Relaxed surfaces of CaLa2Sb2 (I4/mmm)

Miller indices refer to the conventional cell with roughly a = 4.6 Å, c = 29.9 Å. A slab's termination, or an adsorbate's site, needn't be the most stable one. Unless it was free, the lattice is the bulk crystal's, which may come from another functional.

A (110) slab with H added as an adsorbate (6 Ca, 1 H, 12 La and 12 Sb atoms), relaxed in RPBE with the first 19 atoms held:
31
Lattice="6.6898 0 0 -3.3449 15.4897 0 0 0 25.6747" pbc="T T F"
Ca 5.684 0 6.52
Sb -0.054 2.527 8.226
Sb 3.297 6.177 8.183
Sb -0.048 9.313 8.183
Sb 3.291 12.963 8.226
La 3.301 3.08 8.407
La -0.05 6.091 8.449
La 3.295 9.399 8.449
La -0.044 12.41 8.407
Ca 1.596 0 9.634
Ca 4.984 0 9.871
Sb 3.3 2.426 11.587
La -0.036 3.056 11.587
La 3.299 6.025 11.587
Sb -0.045 6.206 11.587
Sb 3.3 9.284 11.587
La -0.046 9.465 11.587
La 3.309 12.433 11.587
Sb -0.045 13.063 11.587
Ca 5.006 0.023 13.254
Ca -1.737 15.485 13.601
La 3.276 3.097 14.748
La -0.066 6.083 14.73
La 3.288 9.393 14.728
Sb 3.303 12.971 14.878
Sb -0.109 2.479 14.981
Sb 3.285 6.185 15.002
Sb -0.054 9.312 14.983
La -0.025 12.458 14.977
Ca 1.844 15.211 16.64
H 0.452 13.591 16.961

A (110) slab with H added as an adsorbate (6 Ca, 1 H, 12 La and 12 Sb atoms), relaxed in RPBE with the first 19 atoms held:
31
Lattice="6.6898 0 0 -3.3449 15.4897 0 0 0 25.6747" pbc="T T F"
Ca 5.684 0 6.52
Sb -0.054 2.527 8.226
Sb 3.297 6.177 8.183
Sb -0.048 9.313 8.183
Sb 3.291 12.963 8.226
La 3.301 3.08 8.407
La -0.05 6.091 8.449
La 3.295 9.399 8.449
La -0.044 12.41 8.407
Ca 1.596 0 9.634
Ca 4.984 0 9.871
Sb 3.3 2.426 11.587
La -0.036 3.056 11.587
La 3.299 6.025 11.587
Sb -0.045 6.206 11.587
Sb 3.3 9.284 11.587
La -0.046 9.465 11.587
La 3.309 12.433 11.587
Sb -0.045 13.063 11.587
Ca -1.732 15.481 13.141
Ca 1.613 15.47 13.757
La -0.036 6.083 14.724
La 3.307 9.424 14.731
La 3.326 3.171 14.764
La -0.056 12.377 14.756
H -0.364 14.818 14.807
Sb 0.024 2.491 14.946
Sb 3.304 6.221 14.997
Sb -0.045 9.27 14.99
Sb 3.326 12.968 14.969
Ca -1.993 15.449 16.513

A (110) slab with OH added as an adsorbate (6 Ca, 1 H, 12 La, 1 O and 12 Sb atoms), relaxed in RPBE with the first 19 atoms held:
32
Lattice="6.6898 0 0 -3.3449 15.4897 0 0 0 25.6747" pbc="T T F"
Ca 5.684 0 6.52
Sb -0.054 2.527 8.226
Sb 3.297 6.177 8.183
Sb -0.048 9.313 8.183
Sb 3.291 12.963 8.226
La 3.301 3.08 8.407
La -0.05 6.091 8.449
La 3.295 9.399 8.449
La -0.044 12.41 8.407
Ca 1.596 0 9.634
Ca 4.984 0 9.871
Sb 3.3 2.426 11.587
La -0.036 3.056 11.587
La 3.299 6.025 11.587
Sb -0.045 6.206 11.587
Sb 3.3 9.284 11.587
La -0.046 9.465 11.587
La 3.309 12.433 11.587
Sb -0.045 13.063 11.587
Ca 5.007 0.024 13.27
Ca 1.603 0.008 13.583
La -0.062 6.077 14.731
La 3.293 9.388 14.725
La 3.286 3.093 14.754
Sb 3.311 12.98 14.887
Sb -0.098 2.494 14.977
Sb 3.291 6.183 15
Sb -0.05 9.303 14.98
La -0.025 12.453 15.009
Ca 1.791 15.223 16.675
O 0.331 13.612 17.117
H -0.488 13.738 17.623

A (110) slab with OH added as an adsorbate (6 Ca, 1 H, 12 La, 1 O and 12 Sb atoms), relaxed in RPBE with the first 19 atoms held:
32
Lattice="6.6898 0 0 -3.3449 15.4897 0 0 0 25.6747" pbc="T T F"
Ca 5.684 0 6.52
Sb -0.054 2.527 8.226
Sb 3.297 6.177 8.183
Sb -0.048 9.313 8.183
Sb 3.291 12.963 8.226
La 3.301 3.08 8.407
La -0.05 6.091 8.449
La 3.295 9.399 8.449
La -0.044 12.41 8.407
Ca 1.596 0 9.634
Ca 4.984 0 9.871
Sb 3.3 2.426 11.587
La -0.036 3.056 11.587
La 3.299 6.025 11.587
Sb -0.045 6.206 11.587
Sb 3.3 9.284 11.587
La -0.046 9.465 11.587
La 3.309 12.433 11.587
Sb -0.045 13.063 11.587
Ca 1.615 0 13.311
Ca 5.035 0 13.467
La -0.047 6.109 14.725
La 3.298 9.381 14.725
O 3.267 0 14.847
La 3.292 3.06 14.79
La -0.053 12.43 14.79
Sb -0.04 2.513 14.944
Sb 3.305 12.977 14.944
Sb 3.298 6.159 14.994
Sb -0.047 9.331 14.994
H 3.254 0 15.829
Ca 0.079 0 16.906

A (110) slab (6 Ca, 12 La and 12 Sb atoms), relaxed in RPBE with the first 19 atoms held:
30
Lattice="6.6898 0 0 -3.3449 15.4897 0 0 0 25.6747" pbc="T T F"
Ca 5.684 0 6.52
Sb -0.054 2.527 8.226
Sb 3.297 6.177 8.183
Sb -0.048 9.313 8.183
Sb 3.291 12.963 8.226
La 3.301 3.08 8.407
La -0.05 6.091 8.449
La 3.295 9.399 8.449
La -0.044 12.41 8.407
Ca 1.596 0 9.634
Ca 4.984 0 9.871
Sb 3.3 2.426 11.587
La -0.036 3.056 11.587
La 3.299 6.025 11.587
Sb -0.045 6.206 11.587
Sb 3.3 9.284 11.587
La -0.046 9.465 11.587
La 3.309 12.433 11.587
Sb -0.045 13.063 11.587
Ca 1.643 15.488 13.312
Ca 1.608 0 13.547
La -0.05 6.087 14.726
La 3.296 9.403 14.726
La 3.301 3.092 14.768
La -0.042 12.398 14.771
Sb -0.057 2.529 14.955
Sb 3.3 6.185 14.994
Sb -0.046 9.305 14.994
Sb 3.29 12.964 14.953
Ca 5.689 -0.001 16.661
